Relaxed structures from a DFT study of B on Al's site at the antiphase boundary on (110) in AlAs (F-43m)

They can include metastable forms and reference structures, such as a clean host or a free molecule. Learned potentials proposed many of the starting structures, and made any amorphous part.

A guest at one site (Al107As108B), relaxed in r2SCAN:
216
Lattice="0 11.3577 0 -12.0466 0 0 0 0 36.3408" pbc="T T T"
Al -10.042 3.052 0.923
Al -6.024 3.065 0.93
Al -2.005 3.052 0.923
As -8.041 4.479 0.921
As -4.006 4.479 0.921
As 0 4.476 0.91
Al -10.041 8.727 0.936
Al -6.024 8.704 0.936
Al -2.006 8.727 0.936
As -8.026 10.135 0.908
As -4.022 10.135 0.908
As 0 10.147 0.975
Al -8.029 0.21 2.897
Al -4.018 0.21 2.897
As -10.041 1.619 2.933
As -6.024 1.631 2.936
As -2.006 1.619 2.933
Al -8.063 5.877 2.944
Al -3.984 5.877 2.944
Al 0 5.894 2.913
Al 0 0.209 2.999
As -10.059 7.338 2.977
As -6.024 7.266 2.959
As -1.988 7.338 2.978
Al -6.024 3.062 4.949
As -8.071 4.417 4.92
As -3.976 4.417 4.92
As 0 4.464 4.895
Al -6.023 8.736 4.938
As -8.023 10.149 4.883
As -4.024 10.149 4.883
Al -10.093 2.991 4.976
Al -1.954 2.991 4.976
Al -10.062 8.799 4.988
Al -1.985 8.799 4.988
As 0 10.299 5.149
As -10.263 1.343 6.901
As -1.785 1.343 6.901
As -6.024 1.521 6.9
As -10.036 7.222 6.892
As -6.023 7.201 6.891
As -2.01 7.222 6.892
Al -8.075 0.058 6.984
Al -3.972 0.058 6.984
B 0 0.101 6.984
Al -8.038 5.75 6.986
Al -4.009 5.75 6.986
Al 0 5.761 6.987
Al 0 10.081 8.701
Al -8.057 4.135 8.932
Al -3.99 4.135 8.932
As -10.074 2.651 9.002
As -6.023 2.713 9.05
As -1.972 2.651 9.002
Al 0 4.16 8.954
As -6.024 8.383 9.048
As -10.105 8.486 8.996
As -1.942 8.486 8.996
Al -8.028 9.847 8.963
Al -4.019 9.847 8.963
Al -10.047 1.189 11.005
Al -6.023 1.186 11.012
Al -2 1.189 11.005
As -8.069 5.468 11.015
As -3.978 5.468 11.015
As 0 5.471 11.039
Al -6.024 6.834 10.989
Al -10.068 6.916 10.965
Al -1.979 6.916 10.965
As 0 11.137 10.959
As -8.033 11.142 11.057
As -4.014 11.142 11.057
As -10.042 2.635 13.004
As -2.005 2.635 13.004
As -6.024 2.655 12.997
Al -8.044 4.065 13.026
Al -4.003 4.065 13.026
Al 0 4.059 13.038
As -10.041 8.313 12.999
As -6.024 8.29 12.995
As -2.006 8.313 12.999
Al -8.027 9.721 13.041
Al -4.02 9.721 13.041
Al 0 9.73 12.981
Al -10.039 1.21 15.02
Al -6.024 1.223 15.018
Al -2.008 1.21 15.02
As -8.035 5.473 15.037
As -4.012 5.473 15.037
As 0 5.472 15.043
Al -10.042 6.893 15.022
Al -6.024 6.887 15.026
Al -2.005 6.893 15.022
As 0 11.146 15.001
As -8.027 11.151 15.038
As -4.02 11.151 15.038
As -10.04 2.625 17.042
As -6.024 2.631 17.043
As -2.007 2.625 17.042
Al 0 4.048 17.043
Al -8.034 4.05 17.04
Al -4.013 4.05 17.04
As -10.039 8.312 17.039
As -6.024 8.307 17.043
As -2.008 8.312 17.039
Al -8.029 9.732 17.042
Al -4.018 9.732 17.042
Al 0 9.733 17.019
As -8.033 5.468 19.045
As -4.014 5.468 19.045
As 0 5.469 19.047
As -8.031 11.147 19.048
As -4.016 11.147 19.048
As 0 11.145 19.034
Al -10.04 1.208 19.061
Al -6.024 1.211 19.062
Al -2.007 1.208 19.061
Al -10.04 6.89 19.058
Al -6.024 6.887 19.061
Al -2.007 6.89 19.058
Al -8.032 4.046 21.048
Al -4.015 4.046 21.048
Al 0 4.046 21.049
Al -8.031 9.724 21.049
Al -4.016 9.724 21.049
Al 0 9.725 21.042
As -10.04 2.626 21.085
As -6.024 2.628 21.085
As -2.007 2.626 21.085
As -10.039 8.306 21.084
As -6.024 8.304 21.086
As -2.008 8.306 21.084
As -8.032 5.457 23.047
As -4.015 5.457 23.047
As 0 5.457 23.047
As -8.031 11.136 23.047
As -4.016 11.136 23.047
As 0 11.135 23.044
Al -10.039 1.185 23.094
Al -6.024 1.186 23.094
Al -2.008 1.185 23.094
Al -10.04 6.865 23.094
Al -6.024 6.863 23.094
Al -2.008 6.865 23.094
As -10.04 2.715 25.064
As -6.024 2.717 25.063
As -2.008 2.715 25.064
As -10.039 8.396 25.063
As -6.024 8.394 25.063
As -2.008 8.396 25.063
Al -8.032 4.178 25.154
Al -4.015 4.178 25.154
Al 0 4.178 25.154
Al -8.031 9.857 25.154
Al -4.016 9.857 25.154
Al 0 9.858 25.154
Al -8.031 0.084 27.14
Al -4.016 0.084 27.14
Al 0 0.082 27.145
Al -8.032 5.763 27.141
Al -4.015 5.763 27.141
Al 0 5.763 27.14
As -10.039 1.545 27.232
As -6.024 1.547 27.231
As -2.008 1.545 27.232
As -10.04 7.225 27.231
As -6.024 7.223 27.231
As -2.008 7.225 27.231
Al -10.04 3.076 29.2
Al -6.024 3.078 29.199
Al -2.007 3.076 29.2
As -8.033 4.484 29.248
As -4.015 4.484 29.248
As 0 4.484 29.247
Al -10.039 8.755 29.201
Al -6.024 8.754 29.2
Al -2.008 8.755 29.201
As -8.031 10.161 29.247
As -4.016 10.161 29.247
As 0 10.163 29.256
Al -8.03 0.216 31.243
Al -4.017 0.216 31.243
As -10.039 1.633 31.209
As -6.024 1.636 31.208
As -2.008 1.633 31.209
Al -8.033 5.895 31.247
Al -4.014 5.895 31.247
Al 0 5.895 31.245
As -10.04 7.316 31.212
As -6.024 7.312 31.209
As -2.007 7.316 31.212
Al 0 0.214 31.258
Al -10.04 3.048 33.233
Al -2.007 3.048 33.233
Al -6.024 3.054 33.232
As -8.034 4.471 33.249
As -4.013 4.471 33.249
As 0 4.47 33.246
Al -10.04 8.734 33.236
Al -6.024 8.73 33.232
Al -2.007 8.734 33.236
As -8.03 10.152 33.245
As -4.017 10.152 33.245
As 0 10.155 33.271
Al 0 5.892 35.247
As -6.024 7.306 35.247
Al -8.026 0.209 35.252
Al -4.021 0.209 35.252
Al 0 0.207 35.291
As -10.039 1.628 35.253
As -6.024 1.64 35.254
As -2.009 1.628 35.253
Al -8.035 5.89 35.253
Al -4.012 5.89 35.253
As -10.041 7.315 35.254
As -2.006 7.315 35.254

A guest at one site (Al107As108B), relaxed in r2SCAN:
216
Lattice="0 11.3577 0 -12.0466 0 0 0 0 36.3408" pbc="T T T"
Al -6.023 3.048 0.916
Al -2.009 3.048 0.916
As -8.031 4.464 0.903
As -4.016 4.467 0.9
As -0.001 4.464 0.903
Al -10.04 8.74 0.928
As -4.016 10.115 0.924
As -12.029 10.182 0.946
As -8.05 10.182 0.946
Al -10.039 3.06 0.998
Al -6.053 8.722 0.958
Al -1.979 8.722 0.958
Al -4.016 0.205 2.901
As -6.019 1.629 2.933
As -2.013 1.629 2.933
Al -11.996 5.824 2.938
Al -8.083 5.824 2.938
Al -4.016 5.875 2.907
As -10.04 7.304 2.935
Al -12.019 0.269 2.952
Al -8.059 0.269 2.952
As -6.056 7.25 2.959
As -1.976 7.25 2.959
As -10.039 1.778 3.158
B -10.04 3.068 4.922
Al -6.083 3.062 4.935
Al -1.949 3.062 4.935
As -11.821 4.307 4.887
As -8.258 4.307 4.888
As -4.016 4.448 4.886
Al -6.025 8.734 4.925
Al -2.007 8.734 4.925
Al -10.039 8.754 4.93
As -8.024 10.147 4.886
As -4.016 10.137 4.88
As -0.008 10.147 4.886
As -10.04 1.7 6.626
Al -11.994 0.155 6.93
Al -8.085 0.155 6.93
As -6.021 1.536 6.892
As -2.011 1.536 6.892
Al -12.005 5.712 6.941
Al -8.074 5.712 6.941
As -10.039 7.22 6.884
As -6.044 7.18 6.854
As -1.988 7.18 6.855
Al -4.016 0.072 6.975
Al -4.016 5.752 6.97
As -10.039 2.715 8.924
Al -12.045 4.177 8.948
Al -8.034 4.177 8.948
Al -4.016 9.827 8.934
Al -12.008 9.899 8.92
Al -8.071 9.899 8.92
As -6.024 2.72 9.048
As -2.008 2.72 9.048
Al -4.016 4.18 8.956
As -10.04 8.397 9.042
As -6.063 8.403 9
As -1.97 8.403 9
Al -10.039 1.193 10.935
Al -6.019 1.181 11.002
Al -2.013 1.181 11.002
As -8.033 5.46 11.048
As -4.016 5.486 11.043
As 0.001 5.46 11.048
Al -10.04 6.866 11.006
Al -6.037 6.882 10.985
Al -1.995 6.882 10.985
As -12.045 11.142 11.042
As -8.033 11.142 11.042
As -4.016 11.121 11.039
As -10.04 2.624 12.967
As -6.019 2.63 13.004
As -2.014 2.63 13.004
Al -8.032 4.043 13.038
Al 0 4.043 13.038
Al -4.016 4.059 13.036
As -10.039 8.308 13.011
As -6.028 8.309 13.003
As -2.004 8.309 13.003
Al -12.044 9.729 13.039
Al -8.034 9.729 13.039
Al -4.016 9.722 13.043
Al -10.04 1.212 15.006
Al -6.021 1.212 15.028
Al -2.011 1.212 15.028
As -8.033 5.464 15.042
As -4.016 5.471 15.044
As 0 5.464 15.042
Al -10.04 6.886 15.03
Al -6.027 6.888 15.025
Al -2.006 6.888 15.025
As -4.016 11.146 15.043
As -8.031 11.151 15.04
As -0.001 11.151 15.04
As -10.04 2.624 17.035
As -6.023 2.627 17.048
As -2.009 2.627 17.048
Al -8.032 4.048 17.046
Al 0 4.048 17.046
Al -4.016 4.05 17.047
As -10.04 8.306 17.048
As -6.026 8.305 17.045
As -2.007 8.305 17.045
Al -8.032 9.73 17.044
Al -4.016 9.726 17.047
Al 0 9.73 17.044
Al -10.04 1.208 19.059
Al -6.023 1.208 19.066
Al -2.009 1.208 19.066
As -8.032 5.466 19.051
As -4.016 5.468 19.052
As 0 5.466 19.051
Al -10.04 6.887 19.067
Al -6.025 6.887 19.065
Al -2.007 6.887 19.065
As -8.032 11.146 19.051
As -4.016 11.144 19.052
As -0.001 11.146 19.051
As -10.04 2.625 21.087
As -6.024 2.626 21.09
As -2.009 2.626 21.09
Al -8.032 4.044 21.054
Al -4.016 4.045 21.054
Al 0 4.044 21.054
As -10.04 8.305 21.091
As -6.025 8.305 21.09
As -2.008 8.305 21.09
Al -8.032 9.724 21.054
Al -4.016 9.723 21.054
Al 0 9.724 21.054
Al -10.04 1.186 23.099
Al -6.024 1.185 23.099
Al -2.009 1.185 23.099
As -8.032 5.456 23.052
As -4.016 5.457 23.052
As 0 5.456 23.052
Al -10.04 6.863 23.099
Al -6.025 6.864 23.099
Al -2.008 6.864 23.099
As -8.032 11.136 23.052
As -4.016 11.135 23.052
As -0.001 11.136 23.052
As -10.04 2.715 25.071
As -6.024 2.716 25.068
As -2.009 2.716 25.068
As -10.04 8.395 25.068
As -6.025 8.395 25.068
As -2.008 8.395 25.068
Al -8.032 4.177 25.159
Al -4.016 4.178 25.158
Al -0.001 4.177 25.159
Al -8.032 9.857 25.159
Al -4.016 9.856 25.158
Al 0 9.857 25.159
Al -8.032 0.084 27.147
Al -4.016 0.083 27.145
Al -0.001 0.084 27.147
Al -8.032 5.763 27.145
Al -4.016 5.764 27.145
Al 0 5.763 27.145
As -10.04 1.545 27.241
As -6.024 1.545 27.235
As -2.009 1.545 27.235
As -10.04 7.225 27.236
As -6.025 7.225 27.237
As -2.008 7.225 27.237
Al -10.04 3.074 29.215
Al -6.023 3.077 29.203
Al -2.009 3.077 29.203
Al -10.04 8.756 29.205
Al -6.026 8.756 29.206
Al -2.007 8.756 29.206
As -8.032 4.482 29.252
As -4.016 4.485 29.251
As 0 4.482 29.252
As -8.033 10.165 29.255
As -4.016 10.161 29.252
As 0 10.164 29.255
Al -4.016 0.216 31.248
As -10.04 1.639 31.234
As -6.023 1.637 31.212
As -2.01 1.637 31.212
Al -8.033 5.892 31.249
Al -4.016 5.897 31.248
Al 0 5.892 31.249
As -10.04 7.312 31.212
As -6.027 7.313 31.215
As -2.006 7.313 31.215
Al -8.032 0.22 31.253
Al 0 0.22 31.253
Al -6.02 3.052 33.237
Al -2.013 3.052 33.237
Al -10.04 8.733 33.232
Al -6.028 8.733 33.238
Al -2.005 8.733 33.238
As -4.016 10.147 33.247
Al -10.04 3.051 33.269
As -8.031 4.47 33.253
As -4.016 4.481 33.253
As -0.001 4.47 33.253
As -12.045 10.155 33.254
As -8.034 10.155 33.254
As -6.019 1.622 35.249
As -2.013 1.622 35.249
Al -12.045 0.211 35.262
Al -8.034 0.211 35.262
Al -4.016 0.191 35.26
As -10.04 1.635 35.306
Al -12.045 5.895 35.251
Al -8.034 5.895 35.251
Al -4.016 5.905 35.256
As -10.039 7.32 35.252
As -6.033 7.323 35.262
As -2 7.323 35.262

A guest at one site (Al107As108B), relaxed in r2SCAN:
216
Lattice="0 11.3577 0 -12.0466 0 0 0 0 36.3408" pbc="T T T"
Al -10.085 2.995 0.944
Al -6.023 3.046 0.92
Al -1.961 2.995 0.944
As -8.062 4.426 0.919
As -3.984 4.426 0.92
As 0 4.47 0.897
Al -6.022 8.721 0.921
As -8.025 10.148 0.897
As -4.02 10.147 0.896
Al -10.071 8.794 0.966
Al -1.973 8.794 0.966
As -12.045 10.316 1.123
Al -8.087 0.209 2.888
Al -3.961 0.209 2.888
B -0.001 0.211 2.888
As -10.261 1.465 2.92
As -1.787 1.465 2.92
As -6.024 1.61 2.922
Al -8.04 5.876 2.893
Al -4.006 5.877 2.893
Al -0.001 5.894 2.89
As -10.039 7.309 2.931
As -6.023 7.285 2.929
As -2.008 7.31 2.931
As 0.001 10.332 4.643
Al -10.092 3.008 4.888
Al -1.954 3.007 4.888
Al -6.023 3.063 4.912
As -8.066 4.421 4.851
As -3.98 4.421 4.851
As 0 4.477 4.877
Al -6.022 8.741 4.919
Al -10.074 8.824 4.873
Al -1.97 8.824 4.874
As -8.023 10.158 4.876
As -4.021 10.158 4.876
As -10.062 7.264 6.838
As -1.986 7.264 6.839
Al 0 0.07 6.874
As -10.042 1.532 6.884
As -6.024 1.545 6.882
As -2.005 1.531 6.883
Al -8.069 5.76 6.934
Al -3.979 5.759 6.934
As -6.024 7.189 6.859
Al -8.028 0.083 6.976
Al -4.019 0.083 6.976
Al -0.001 5.778 6.966
Al -8.046 4.19 8.938
Al -4.001 4.19 8.938
Al 0 4.185 8.948
Al -8.027 9.845 8.947
Al -4.02 9.845 8.948
Al 0 9.841 8.887
As -10.043 2.718 9.039
As -6.023 2.74 9.032
As -2.003 2.717 9.039
As -10.04 8.391 9.028
As -6.023 8.372 9.025
As -2.007 8.391 9.028
Al -10.04 1.18 10.998
Al -6.024 1.195 10.996
Al -2.007 1.18 10.997
Al -10.04 6.862 10.999
Al -6.023 6.857 11.003
Al -2.007 6.862 10.999
As -8.027 11.136 11.047
As -4.02 11.136 11.047
As 0 11.129 11.005
As -8.034 5.455 11.051
As -4.013 5.455 11.051
As 0 5.455 11.056
As -10.04 2.619 13.009
As -6.023 2.624 13.012
As -2.007 2.619 13.008
Al -8.033 4.04 13.045
Al -4.014 4.04 13.045
Al 0 4.038 13.048
As -10.039 8.306 13.004
As -6.023 8.302 13.008
As -2.008 8.306 13.004
Al -8.029 9.723 13.044
Al -4.018 9.723 13.044
Al 0 9.725 13.019
Al -10.04 1.202 15.032
Al -6.023 1.204 15.034
Al -2.007 1.202 15.032
As -8.033 5.463 15.046
As -4.014 5.463 15.046
As 0 5.464 15.047
Al -10.04 6.886 15.028
Al -6.023 6.882 15.031
Al -2.007 6.885 15.028
As -8.031 11.142 15.048
As -4.016 11.142 15.048
As 0 11.139 15.032
As -10.039 8.301 17.049
As -2.008 8.301 17.049
Al 0 9.723 17.043
As -10.04 2.621 17.051
As -6.023 2.623 17.052
As -2.007 2.621 17.051
Al -8.032 4.045 17.051
Al -4.015 4.045 17.051
Al 0 4.045 17.052
As -6.023 8.3 17.051
Al -8.031 9.722 17.052
Al -4.016 9.723 17.052
Al -10.039 1.204 19.07
Al -6.023 1.205 19.071
Al -2.008 1.204 19.07
As -8.032 5.463 19.056
As -4.015 5.463 19.055
As 0 5.463 19.056
Al -10.039 6.884 19.07
Al -6.023 6.882 19.071
Al -2.007 6.884 19.07
As -8.031 11.142 19.056
As -4.016 11.142 19.056
As 0 11.141 19.052
As -10.039 2.622 21.094
As -6.023 2.624 21.094
As -2.007 2.622 21.094
Al -8.032 4.042 21.059
Al -4.015 4.042 21.059
Al 0 4.042 21.059
As -10.039 8.302 21.094
As -6.023 8.301 21.094
As -2.008 8.302 21.094
Al -8.031 9.721 21.058
Al -4.016 9.721 21.058
Al 0 9.721 21.058
Al -10.039 1.183 23.104
Al -6.023 1.184 23.104
Al -2.008 1.183 23.104
As -8.032 5.455 23.055
As -4.015 5.455 23.055
As 0 5.455 23.055
Al -10.039 6.863 23.104
Al -6.023 6.861 23.103
Al -2.008 6.863 23.104
As -8.031 11.134 23.055
As -4.016 11.134 23.055
As 0 11.133 23.058
As -10.04 2.715 25.072
As -6.023 2.718 25.071
As -2.007 2.716 25.072
As -10.039 8.395 25.073
As -6.023 8.394 25.071
As -2.008 8.395 25.073
Al -8.032 4.178 25.163
Al -4.014 4.178 25.163
Al 0 4.178 25.163
Al -8.031 9.856 25.162
Al -4.016 9.857 25.162
Al 0 9.856 25.169
Al -8.03 0.086 27.147
Al -4.017 0.086 27.147
Al -8.033 5.765 27.149
Al -4.014 5.765 27.149
Al 0 5.765 27.148
Al 0 0.083 27.16
As -10.039 1.546 27.24
As -6.023 1.549 27.239
As -2.008 1.546 27.24
As -10.04 7.228 27.242
As -6.023 7.225 27.239
As -2.007 7.228 27.242
Al -10.04 3.077 29.207
Al -6.023 3.082 29.206
Al -2.007 3.077 29.207
Al -10.039 8.762 29.211
Al -6.023 8.759 29.206
Al -2.007 8.762 29.211
As -8.034 4.486 29.256
As -4.013 4.486 29.257
As 0 4.486 29.254
As -8.03 10.167 29.254
As -4.017 10.167 29.254
As 0 10.169 29.276
As -10.039 1.637 31.217
As -6.023 1.647 31.218
As -2.008 1.637 31.217
Al 0 5.902 31.247
As -10.041 7.322 31.22
As -6.023 7.314 31.211
As -2.005 7.322 31.22
Al -8.027 0.221 31.251
Al -4.019 0.221 31.251
Al 0 0.219 31.284
Al -8.034 5.902 31.251
Al -4.012 5.902 31.252
Al -10.04 3.063 33.232
Al -6.023 3.073 33.239
Al -2.006 3.063 33.232
As 0 4.485 33.25
Al -10.042 8.738 33.247
Al -6.023 8.719 33.242
Al -2.004 8.738 33.247
As -8.027 10.146 33.246
As -4.02 10.146 33.246
As -8.039 4.49 33.259
As -4.007 4.489 33.259
As 0 10.16 33.305
Al -8.029 0.214 35.241
Al -4.018 0.214 35.241
As -10.037 1.633 35.239
As -6.023 1.637 35.24
As -2.009 1.633 35.239
Al 0 0.227 35.323
Al -8.059 5.892 35.279
Al -3.988 5.891 35.279
Al 0 5.907 35.251
As -6.024 7.287 35.261
As -10.058 7.352 35.285
As -1.989 7.352 35.285

A guest at one site (Al107As108B), relaxed in r2SCAN:
216
Lattice="0 11.3577 0 -12.0466 0 0 0 0 36.3408" pbc="T T T"
Al -6.079 3.047 0.905
Al -1.953 3.047 0.905
B -10.039 3.054 0.897
As -11.826 4.306 0.89
As -8.252 4.306 0.89
As -4.016 4.451 0.892
Al -10.039 8.731 0.906
Al -6.03 8.715 0.907
Al -2.002 8.715 0.907
As -8.03 10.145 0.889
As -4.016 10.128 0.891
As -0.002 10.145 0.889
As -10.039 1.796 2.673
Al -12.013 0.28 2.826
Al -8.065 0.28 2.826
Al -11.998 5.832 2.85
Al -8.081 5.832 2.849
Al -4.016 0.208 2.876
As -6.019 1.632 2.918
As -2.013 1.632 2.918
Al -4.016 5.886 2.877
As -10.039 7.308 2.921
As -6.057 7.263 2.897
As -1.975 7.263 2.897
Al -10.039 3.075 4.833
As -12.025 10.204 4.827
As -8.053 10.204 4.827
Al -6.023 3.074 4.92
Al -2.009 3.074 4.92
As -8.033 4.475 4.875
As -4.016 4.48 4.874
As 0.001 4.475 4.875
Al -10.039 8.771 4.91
Al -6.054 8.757 4.88
Al -1.978 8.757 4.88
As -4.016 10.132 4.851
As -10.039 1.535 6.827
As -6.022 1.536 6.876
As -2.01 1.536 6.876
As -10.039 7.235 6.874
As -6.033 7.239 6.863
As -1.999 7.239 6.863
Al -12.043 0.08 6.957
Al -8.035 0.08 6.957
Al -4.016 0.068 6.958
Al -12.044 5.771 6.968
Al -8.034 5.771 6.968
Al -4.016 5.783 6.961
Al -8.03 4.177 8.943
Al -4.016 4.188 8.945
Al -0.002 4.177 8.943
Al -12.045 9.856 8.947
Al -8.033 9.856 8.947
As -10.039 2.714 9.002
As -6.02 2.718 9.036
As -2.012 2.718 9.036
As -10.039 8.395 9.045
As -6.026 8.396 9.038
As -2.005 8.396 9.038
Al -4.016 9.853 8.95
Al -10.039 1.188 10.986
Al -6.022 1.187 11.005
Al -2.01 1.187 11.005
Al -10.039 6.859 11.007
Al -6.026 6.86 11.003
Al -2.006 6.86 11.003
As -8.032 11.139 11.05
As 0 11.139 11.05
As -8.032 5.451 11.053
As -4.016 5.456 11.056
As 0 5.451 11.053
As -4.016 11.135 11.054
As -10.039 2.622 13.005
As -6.023 2.624 13.016
As -2.009 2.624 13.016
As -10.039 8.303 13.013
As -6.025 8.303 13.012
As -2.007 8.303 13.012
Al -8.032 9.723 13.046
Al -4.016 9.72 13.049
Al 0 9.723 13.046
Al -8.032 4.041 13.05
Al -4.016 4.043 13.051
Al 0 4.041 13.05
Al -10.039 1.204 15.032
Al -6.023 1.204 15.038
Al -2.009 1.204 15.038
Al -10.039 6.884 15.037
Al -6.025 6.884 15.036
Al -2.007 6.884 15.036
As -8.032 5.463 15.052
As -4.016 5.465 15.052
As 0 5.463 15.052
As -8.032 11.142 15.051
As -4.016 11.141 15.052
As 0 11.142 15.051
As -10.039 2.621 17.054
As -6.024 2.622 17.056
As -2.008 2.622 17.056
Al -8.032 4.044 17.056
Al -4.016 4.045 17.056
Al 0 4.044 17.056
As -10.039 8.301 17.056
As -6.024 8.301 17.056
As -2.008 8.301 17.056
Al -8.032 9.724 17.056
Al -4.016 9.723 17.056
Al 0 9.724 17.056
Al -10.039 1.205 19.075
Al -6.024 1.205 19.075
Al -2.008 1.205 19.075
As -8.032 5.463 19.061
As -4.016 5.464 19.061
As 0 5.463 19.061
Al -10.039 6.883 19.075
Al -6.024 6.883 19.075
Al -2.008 6.883 19.075
As -8.032 11.142 19.06
As -4.016 11.142 19.06
As 0 11.142 19.06
As -10.039 2.623 21.101
As -6.024 2.623 21.099
As -2.008 2.623 21.099
Al -8.032 4.042 21.063
Al -4.016 4.043 21.063
Al 0 4.042 21.063
As -10.039 8.302 21.099
As -6.024 8.302 21.099
As -2.008 8.302 21.099
Al -8.032 9.722 21.064
Al -4.016 9.72 21.063
Al 0 9.722 21.064
Al -10.039 1.184 23.114
Al -6.023 1.183 23.107
Al -2.009 1.183 23.107
As -8.032 5.455 23.06
As -4.016 5.457 23.059
As 0 5.455 23.06
Al -10.039 6.862 23.108
Al -6.025 6.863 23.109
Al -2.007 6.863 23.109
As -8.032 11.135 23.061
As -4.016 11.133 23.059
As 0 11.135 23.061
As -10.039 2.715 25.087
As -6.023 2.717 25.074
As -2.009 2.717 25.074
As -10.039 8.396 25.075
As -6.025 8.395 25.077
As -2.007 8.395 25.077
Al -8.031 4.177 25.167
Al -4.016 4.179 25.166
Al -0.001 4.177 25.167
Al -8.032 9.858 25.169
Al -4.016 9.856 25.167
Al 0 9.858 25.169
Al -8.032 0.088 27.155
Al -4.016 0.087 27.151
Al 0 0.088 27.155
As -6.023 1.549 27.242
As -2.009 1.549 27.242
Al -8.032 5.762 27.152
Al -4.016 5.766 27.151
Al 0 5.762 27.152
As -10.039 7.225 27.242
As -6.026 7.225 27.245
As -2.006 7.225 27.245
As -10.039 1.547 27.26
Al -10.039 3.076 29.241
Al -6.02 3.08 29.21
Al -2.012 3.08 29.211
Al -10.039 8.76 29.206
Al -6.027 8.76 29.211
Al -2.005 8.76 29.211
As -8.031 4.483 29.26
As -4.016 4.496 29.261
As -0.001 4.483 29.26
As -12.045 10.169 29.261
As -8.034 10.169 29.261
As -4.016 10.16 29.254
As -6.019 1.628 31.211
As -2.013 1.628 31.211
Al -12.045 5.903 31.249
Al -8.034 5.903 31.249
As -10.039 7.325 31.215
As -6.033 7.329 31.226
As -1.999 7.329 31.226
Al -12.044 0.221 31.26
Al -8.035 0.222 31.26
Al -4.016 0.201 31.258
As -10.039 1.642 31.27
Al -4.016 5.915 31.256
Al -6.022 3.054 33.225
Al -2.01 3.054 33.225
As -8.03 4.471 33.239
As -4.016 4.474 33.239
As -0.002 4.471 33.239
Al -10.039 8.747 33.235
Al -10.039 3.066 33.309
Al -6.053 8.731 33.265
Al -1.98 8.731 33.265
As -4.016 10.123 33.26
As -12.028 10.19 33.282
As -8.051 10.19 33.282
Al -4.016 0.204 35.243
As -6.018 1.633 35.236
As -2.014 1.633 35.236
Al -4.016 5.883 35.246
As -10.039 7.31 35.237
Al -12.015 0.275 35.288
Al -8.064 0.275 35.289
Al -11.999 5.832 35.272
Al -8.079 5.832 35.272
As -6.055 7.264 35.262
As -1.977 7.264 35.262
As -10.039 1.794 35.464
